Relaxed structures from a DFT study of a free-standing (011) film of 7 cation layers cut from polar orthorhombic (Pca21) HfO2; polar axis c, bare

They can include metastable forms, forms that only their symmetry keeps from distorting, and reference structures, such as a clean host or a free molecule. Many lattices were held, and may come from another functional. Learned potentials proposed many of the starting structures, and made any amorphous part.

A film (14 Hf and 28 O atoms), relaxed in r2SCAN+rVV10:
42
Lattice="5.2247 0 0 0 7.1084 0 0 0 25.5" pbc="T T F"
O 4.115 1.657 7.004
O 1.412 1.713 7.076
O 1.008 5.292 7.244
Hf 0.239 0.084 7.367
Hf 0.091 3.368 7.541
O 3.688 4.536 7.468
Hf 2.832 1.652 8.694
O 4.04 6.917 8.762
Hf 2.522 5.3 8.908
O 1.412 0.086 8.997
O 1.661 3.376 9.101
O 4.461 2.779 9.245
O 3.749 5.073 10.559
O 1.161 5.361 10.69
Hf 5.02 7.003 10.738
O 3.265 1.074 10.79
Hf 0.135 3.577 10.899
O 0.71 1.587 11.274
O 4.02 3.335 12.394
Hf 2.454 1.733 12.585
O 1.419 3.6 12.565
Hf 2.767 5.182 12.56
O 4.509 6.383 12.597
O 1.851 6.891 12.999
O 3.807 1.501 14.13
O 1.188 1.81 14.345
Hf 5.054 3.429 14.277
O 3.314 4.634 14.446
Hf 0.17 7.076 14.355
O 0.759 5.111 14.823
O 4.015 6.805 15.857
Hf 2.791 1.564 16.111
O 1.326 0.05 16.178
O 4.501 2.834 16.155
Hf 2.495 5.317 16.39
O 1.871 3.327 16.61
Hf 5.062 6.994 17.716
Hf 0.214 3.497 17.784
O 3.947 5.019 17.784
O 3.279 0.855 17.859
O 1.171 5.355 18.016
O 0.46 1.67 18.496

A film (14 Hf and 28 O atoms), relaxed in r2SCAN+rVV10:
42
Lattice="5.2247 0 0 0 7.1084 0 0 0 25" pbc="T T F"
O 1.501 1.553 7
O 1.501 5.107 7
O 4.28 1.552 7.069
O 4.28 5.107 7.069
Hf 0.356 3.33 7.355
Hf 0.355 6.884 7.355
Hf 2.9 1.552 8.577
Hf 2.9 5.107 8.578
O 1.729 3.33 8.839
O 1.729 6.884 8.839
O 4.276 3.329 8.891
O 4.276 6.884 8.891
O 3.373 1.552 10.651
O 3.374 5.106 10.651
O 0.731 1.552 10.825
Hf 4.979 3.33 10.84
O 0.731 5.107 10.826
Hf 4.979 6.884 10.84
Hf 2.317 1.553 12.499
O 1.259 3.33 12.501
O 3.82 3.328 12.501
Hf 2.317 5.107 12.5
O 1.259 6.884 12.501
O 3.819 6.882 12.501
O 0.728 1.553 14.177
Hf 4.978 3.33 14.163
O 0.728 5.107 14.177
Hf 4.977 6.884 14.163
O 3.371 1.551 14.35
O 3.37 5.105 14.35
O 4.267 3.328 16.109
O 4.267 6.882 16.109
O 1.719 3.329 16.161
O 1.719 6.883 16.161
Hf 2.89 1.551 16.421
Hf 2.89 5.106 16.421
Hf 0.345 3.329 17.646
Hf 0.345 6.883 17.646
O 4.268 1.551 17.93
O 4.268 5.105 17.931
O 1.49 1.552 18
O 1.49 5.106 18
